Relaxed structures from a DFT study of SiI adsorbed on Si-terminated TaSi2(10-12)

They can include metastable forms and reference structures, such as a clean host or a free molecule. Learned potentials proposed many of the starting structures, and made any amorphous part.

A slab (ISi61Ta27), relaxed in rev-vdW-DF2 with the first 45 atoms held:
89
Lattice="14.3049 0 0 -4.6427 10.6756 0 0 0 25" pbc="T T F"
Si 10.787 1.638 6
Si 6.519 2.264 6.038
Si -0.298 5.197 6
Si 9.74 5.822 6.038
Si 2.923 8.755 6
Si -1.344 9.381 6.038
Si 13.721 0.529 6.488
Si 2.636 4.087 6.488
Si 5.857 7.646 6.488
Ta 8.317 0.564 6.88
Si 4.068 1.101 6.86
Ta 11.538 4.123 6.88
Si 7.289 4.66 6.86
Ta 0.454 7.681 6.88
Si 10.509 8.218 6.86
Ta 0.257 3.004 7.31
Ta 3.478 6.563 7.31
Ta 6.698 10.121 7.31
Ta 1.67 0.107 7.74
Ta 4.891 3.665 7.74
Ta 8.112 7.224 7.74
Si 9.069 3.049 7.759
Si -2.015 6.607 7.759
Si 1.205 10.166 7.759
Si 12.182 1.921 8.132
Si 1.098 5.48 8.132
Si 4.319 9.038 8.132
Si 6.761 2.045 8.581
Si 2.493 2.671 8.62
Si 9.981 5.604 8.581
Si 5.714 6.229 8.62
Si -1.103 9.162 8.581
Si 8.935 9.788 8.62
Si 9.695 0.936 9.069
Si -1.389 4.494 9.069
Si 1.831 8.053 9.069
Si 0.042 1.508 9.442
Si 3.263 5.067 9.442
Si 6.483 8.625 9.442
Ta 4.291 0.971 9.461
Ta 7.512 4.53 9.461
Ta 10.733 8.088 9.461
Ta 10.536 3.411 9.891
Ta -0.548 6.97 9.891
Ta 2.672 10.528 9.891
Ta 11.938 0.51 10.292
Si 5.063 3.456 10.31
Ta 0.875 4.071 10.341
Si 8.264 7.002 10.307
Ta 4.085 7.625 10.301
Si -2.82 10.562 10.315
Si 8.181 2.323 10.699
Si 11.401 5.886 10.697
Si 0.329 9.437 10.689
Si 2.761 2.475 11.18
Si 12.778 3.081 11.168
Si 1.675 6.647 11.186
Si 9.145 9.579 11.242
Si 4.912 10.194 11.169
Si 5.933 6.021 11.262
Si 5.654 1.336 11.72
Si 8.87 4.922 11.71
Si -2.222 8.483 11.72
Ta 0.309 1.411 12.043
Ta 3.514 5.009 12.004
Ta 6.729 8.528 12.027
Si 10.409 1.925 12.205
Si -0.715 5.502 12.204
Si 2.539 9.051 12.21
Ta 3.299 0.24 12.392
Ta 6.554 3.785 12.399
Ta 9.752 7.344 12.374
Ta 7.905 0.916 12.843
Ta 11.132 4.47 12.836
Ta 0.043 8.037 12.834
Si 12.242 0.273 12.934
Si 4.334 7.404 12.945
Si 1.132 3.936 12.991
Si 4.208 2.748 13.22
Si 7.366 6.221 13.251
Si -3.762 9.729 13.263
Si 12.802 2.681 13.583
Si 8.873 3.309 13.61
Si 1.713 6.263 13.621
Si -2.226 6.873 13.623
Si 4.904 9.772 13.573
Si 1 10.416 13.622
Si 2.084 1.958 14.023
I 1.452 1.81 16.416

A slab (ISi61Ta27), relaxed in rev-vdW-DF2 with the first 45 atoms held:
89
Lattice="14.3049 0 0 -4.6427 10.6756 0 0 0 25" pbc="T T F"
Si 10.787 1.638 6
Si 6.519 2.264 6.038
Si -0.298 5.197 6
Si 9.74 5.822 6.038
Si 2.923 8.755 6
Si -1.344 9.381 6.038
Si 13.721 0.529 6.488
Si 2.636 4.087 6.488
Si 5.857 7.646 6.488
Ta 8.317 0.564 6.88
Si 4.068 1.101 6.86
Ta 11.538 4.123 6.88
Si 7.289 4.66 6.86
Ta 0.454 7.681 6.88
Si 10.509 8.218 6.86
Ta 0.257 3.004 7.31
Ta 3.478 6.563 7.31
Ta 6.698 10.121 7.31
Ta 1.67 0.107 7.74
Ta 4.891 3.665 7.74
Ta 8.112 7.224 7.74
Si 9.069 3.049 7.759
Si -2.015 6.607 7.759
Si 1.205 10.166 7.759
Si 12.182 1.921 8.132
Si 1.098 5.48 8.132
Si 4.319 9.038 8.132
Si 6.761 2.045 8.581
Si 2.493 2.671 8.62
Si 9.981 5.604 8.581
Si 5.714 6.229 8.62
Si -1.103 9.162 8.581
Si 8.935 9.788 8.62
Si 9.695 0.936 9.069
Si -1.389 4.494 9.069
Si 1.831 8.053 9.069
Si 0.042 1.508 9.442
Si 3.263 5.067 9.442
Si 6.483 8.625 9.442
Ta 4.291 0.971 9.461
Ta 7.512 4.53 9.461
Ta 10.733 8.088 9.461
Ta 10.536 3.411 9.891
Ta -0.548 6.97 9.891
Ta 2.672 10.528 9.891
Ta 11.948 0.506 10.295
Si 5.04 3.442 10.311
Ta 0.866 4.076 10.303
Si 8.263 7.008 10.313
Ta 4.079 7.641 10.298
Si -2.812 10.558 10.311
Si 8.176 2.316 10.698
Si 11.399 5.885 10.704
Si 0.31 9.446 10.697
Si 12.792 3.056 11.15
Si 5.903 6.016 11.228
Si 1.692 6.639 11.166
Si 4.909 10.19 11.171
Si 2.702 2.459 11.257
Si 9.143 9.581 11.254
Si 8.884 4.907 11.637
Si 5.649 1.367 11.718
Si -2.219 8.469 11.72
Ta 0.292 1.4 12.032
Ta 3.507 4.971 12.023
Ta 6.725 8.525 12.017
Si 10.432 1.912 12.217
Si -0.682 5.472 12.19
Si 2.528 9.043 12.208
Ta 3.327 0.229 12.388
Ta 6.539 3.809 12.381
Ta 9.757 7.338 12.413
Ta 7.912 0.905 12.846
Ta 11.146 4.467 12.838
Ta 0.052 8.034 12.837
Si 12.227 0.243 12.947
Si 1.129 3.842 12.943
Si 4.321 7.388 12.945
Si 4.139 2.672 13.246
Si 7.407 6.29 13.24
Si -3.707 9.785 13.239
Si 12.801 2.658 13.562
Si 8.825 3.292 13.558
Si 1.699 6.225 13.574
Si 4.897 9.754 13.582
Si 1.008 10.436 13.629
Si -2.175 6.863 13.651
Si 9.432 5.622 14.475
I 9.532 5.97 16.919

A slab (ISi61Ta27), relaxed in rev-vdW-DF2 with the first 45 atoms held:
89
Lattice="14.3049 0 0 -4.6427 10.6756 0 0 0 25" pbc="T T F"
Si 10.787 1.638 6
Si 6.519 2.264 6.038
Si -0.298 5.197 6
Si 9.74 5.822 6.038
Si 2.923 8.755 6
Si -1.344 9.381 6.038
Si 13.721 0.529 6.488
Si 2.636 4.087 6.488
Si 5.857 7.646 6.488
Ta 8.317 0.564 6.88
Si 4.068 1.101 6.86
Ta 11.538 4.123 6.88
Si 7.289 4.66 6.86
Ta 0.454 7.681 6.88
Si 10.509 8.218 6.86
Ta 0.257 3.004 7.31
Ta 3.478 6.563 7.31
Ta 6.698 10.121 7.31
Ta 1.67 0.107 7.74
Ta 4.891 3.665 7.74
Ta 8.112 7.224 7.74
Si 9.069 3.049 7.759
Si -2.015 6.607 7.759
Si 1.205 10.166 7.759
Si 12.182 1.921 8.132
Si 1.098 5.48 8.132
Si 4.319 9.038 8.132
Si 6.761 2.045 8.581
Si 2.493 2.671 8.62
Si 9.981 5.604 8.581
Si 5.714 6.229 8.62
Si -1.103 9.162 8.581
Si 8.935 9.788 8.62
Si 9.695 0.936 9.069
Si -1.389 4.494 9.069
Si 1.831 8.053 9.069
Si 0.042 1.508 9.442
Si 3.263 5.067 9.442
Si 6.483 8.625 9.442
Ta 4.291 0.971 9.461
Ta 7.512 4.53 9.461
Ta 10.733 8.088 9.461
Ta 10.536 3.411 9.891
Ta -0.548 6.97 9.891
Ta 2.672 10.528 9.891
Ta 11.938 0.507 10.285
Si 5.05 3.439 10.317
Ta 0.868 4.066 10.316
Si 8.265 7.003 10.313
Ta 4.085 7.628 10.3
Si -2.821 10.571 10.33
Si 8.18 2.324 10.695
Si 11.402 5.885 10.696
Si 0.335 9.424 10.681
Si 2.727 2.441 11.186
Si 12.771 3.082 11.166
Si 1.688 6.635 11.178
Si 4.913 10.193 11.171
Si 5.919 6.012 11.263
Si 9.15 9.598 11.286
Si 5.681 1.33 11.71
Si 8.873 4.918 11.707
Si -2.212 8.481 11.711
Ta 0.262 1.421 12.049
Ta 3.49 4.957 12.031
Ta 6.732 8.523 12.023
Si 10.4 1.931 12.199
Si -0.693 5.487 12.206
Si 2.547 9.03 12.206
Ta 3.37 0.225 12.396
Ta 6.554 3.782 12.393
Ta 9.761 7.343 12.394
Ta 7.924 0.91 12.842
Ta 11.131 4.475 12.838
Ta 0.053 8.032 12.832
Si 12.171 0.279 12.923
Si 4.345 7.371 12.947
Si 1.092 3.867 12.954
Si 4.173 2.686 13.175
Si 7.377 6.216 13.241
Si -3.7 9.727 13.338
Si 12.764 2.658 13.586
Si 8.871 3.309 13.616
Si 1.659 6.201 13.598
Si -2.208 6.859 13.623
Si 4.895 9.743 13.573
Si 1.045 10.401 13.631
Si 1.758 1.156 14.121
I 1.495 1.831 16.481

A slab (ISi61Ta27), relaxed in rev-vdW-DF2 with the first 45 atoms held:
89
Lattice="14.3049 0 0 -4.6427 10.6756 0 0 0 25" pbc="T T F"
Si 10.787 1.638 6
Si 6.519 2.264 6.038
Si -0.298 5.197 6
Si 9.74 5.822 6.038
Si 2.923 8.755 6
Si -1.344 9.381 6.038
Si 13.721 0.529 6.488
Si 2.636 4.087 6.488
Si 5.857 7.646 6.488
Ta 8.317 0.564 6.88
Si 4.068 1.101 6.86
Ta 11.538 4.123 6.88
Si 7.289 4.66 6.86
Ta 0.454 7.681 6.88
Si 10.509 8.218 6.86
Ta 0.257 3.004 7.31
Ta 3.478 6.563 7.31
Ta 6.698 10.121 7.31
Ta 1.67 0.107 7.74
Ta 4.891 3.665 7.74
Ta 8.112 7.224 7.74
Si 9.069 3.049 7.759
Si -2.015 6.607 7.759
Si 1.205 10.166 7.759
Si 12.182 1.921 8.132
Si 1.098 5.48 8.132
Si 4.319 9.038 8.132
Si 6.761 2.045 8.581
Si 2.493 2.671 8.62
Si 9.981 5.604 8.581
Si 5.714 6.229 8.62
Si -1.103 9.162 8.581
Si 8.935 9.788 8.62
Si 9.695 0.936 9.069
Si -1.389 4.494 9.069
Si 1.831 8.053 9.069
Si 0.042 1.508 9.442
Si 3.263 5.067 9.442
Si 6.483 8.625 9.442
Ta 4.291 0.971 9.461
Ta 7.512 4.53 9.461
Ta 10.733 8.088 9.461
Ta 10.536 3.411 9.891
Ta -0.548 6.97 9.891
Ta 2.672 10.528 9.891
Ta 11.943 0.509 10.295
Si 5.045 3.446 10.315
Ta 0.868 4.073 10.302
Si 8.255 7.003 10.306
Ta 4.08 7.636 10.298
Si -2.808 10.555 10.31
Si 8.174 2.324 10.704
Si 11.394 5.882 10.714
Si 0.307 9.447 10.702
Si 12.794 3.053 11.148
Si 1.69 6.636 11.166
Si 9.142 9.59 11.228
Si 4.91 10.185 11.171
Si 2.708 2.462 11.257
Si 5.915 6.023 11.253
Si 8.893 4.92 11.645
Si 5.648 1.368 11.719
Si -2.231 8.466 11.73
Ta 0.301 1.405 12.024
Ta 3.508 4.971 12.025
Ta 6.73 8.517 12.019
Si 10.426 1.891 12.21
Si -0.695 5.472 12.19
Si 2.526 9.038 12.207
Ta 3.322 0.231 12.39
Ta 6.547 3.811 12.401
Ta 9.727 7.373 12.418
Ta 7.911 0.896 12.846
Ta 11.155 4.421 12.837
Ta 0.04 8.027 12.841
Si 12.23 0.225 12.943
Si 1.128 3.839 12.941
Si 4.33 7.379 12.943
Si 4.141 2.672 13.247
Si -3.73 9.814 13.227
Si 7.429 6.244 13.264
Si 8.84 3.302 13.548
Si 12.809 2.621 13.555
Si 1.69 6.219 13.572
Si 4.899 9.748 13.58
Si 1 10.432 13.625
Si -2.204 6.849 13.685
Si 9.854 5.846 14.509
I 9.679 6.159 16.948

A slab (ISi61Ta27), relaxed in rev-vdW-DF2 with the first 45 atoms held:
89
Lattice="14.3049 0 0 -4.6427 10.6756 0 0 0 25" pbc="T T F"
Si 10.787 1.638 6
Si 6.519 2.264 6.038
Si -0.298 5.197 6
Si 9.74 5.822 6.038
Si 2.923 8.755 6
Si -1.344 9.381 6.038
Si 13.721 0.529 6.488
Si 2.636 4.087 6.488
Si 5.857 7.646 6.488
Ta 8.317 0.564 6.88
Si 4.068 1.101 6.86
Ta 11.538 4.123 6.88
Si 7.289 4.66 6.86
Ta 0.454 7.681 6.88
Si 10.509 8.218 6.86
Ta 0.257 3.004 7.31
Ta 3.478 6.563 7.31
Ta 6.698 10.121 7.31
Ta 1.67 0.107 7.74
Ta 4.891 3.665 7.74
Ta 8.112 7.224 7.74
Si 9.069 3.049 7.759
Si -2.015 6.607 7.759
Si 1.205 10.166 7.759
Si 12.182 1.921 8.132
Si 1.098 5.48 8.132
Si 4.319 9.038 8.132
Si 6.761 2.045 8.581
Si 2.493 2.671 8.62
Si 9.981 5.604 8.581
Si 5.714 6.229 8.62
Si -1.103 9.162 8.581
Si 8.935 9.788 8.62
Si 9.695 0.936 9.069
Si -1.389 4.494 9.069
Si 1.831 8.053 9.069
Si 0.042 1.508 9.442
Si 3.263 5.067 9.442
Si 6.483 8.625 9.442
Ta 4.291 0.971 9.461
Ta 7.512 4.53 9.461
Ta 10.733 8.088 9.461
Ta 10.536 3.411 9.891
Ta -0.548 6.97 9.891
Ta 2.672 10.528 9.891
Si 5.053 3.443 10.306
Ta 0.872 4.08 10.301
Si 8.272 7.005 10.311
Ta 4.08 7.631 10.294
Si -2.814 10.577 10.309
Ta 11.953 0.511 10.355
Si 8.176 2.324 10.697
Si 11.403 5.874 10.696
Si 0.316 9.444 10.691
Si 2.732 2.459 11.235
Si 12.766 3.039 11.202
Si 5.909 5.996 11.242
Si 1.695 6.638 11.157
Si 4.889 10.196 11.173
Si 9.139 9.602 11.329
Si 5.646 1.369 11.714
Si 8.871 4.916 11.724
Si -2.201 8.45 11.68
Ta 0.354 1.461 11.995
Ta 3.495 4.962 12.033
Ta 6.681 8.484 11.987
Si 10.361 1.974 12.227
Si -0.691 5.531 12.184
Si 2.506 9.047 12.184
Ta 3.336 0.219 12.381
Ta 6.541 3.784 12.388
Ta 9.762 7.34 12.383
Ta 7.899 0.916 12.836
Ta 11.148 4.486 12.847
Ta 0.038 8.051 12.837
Si 1.11 3.954 12.929
Si 4.327 7.394 12.931
Si 11.745 0.152 13.078
Si 7.358 6.224 13.23
Si 4.134 2.65 13.253
Si -3.676 9.841 13.313
Si -1.122 3.038 13.631
Si 1.761 6.328 13.577
Si -2.23 6.893 13.632
Si 4.851 9.715 13.598
Si 0.998 10.45 13.621
Si 8.857 3.335 13.651
Si 13.628 0.639 14.305
I 13.742 1.001 16.746
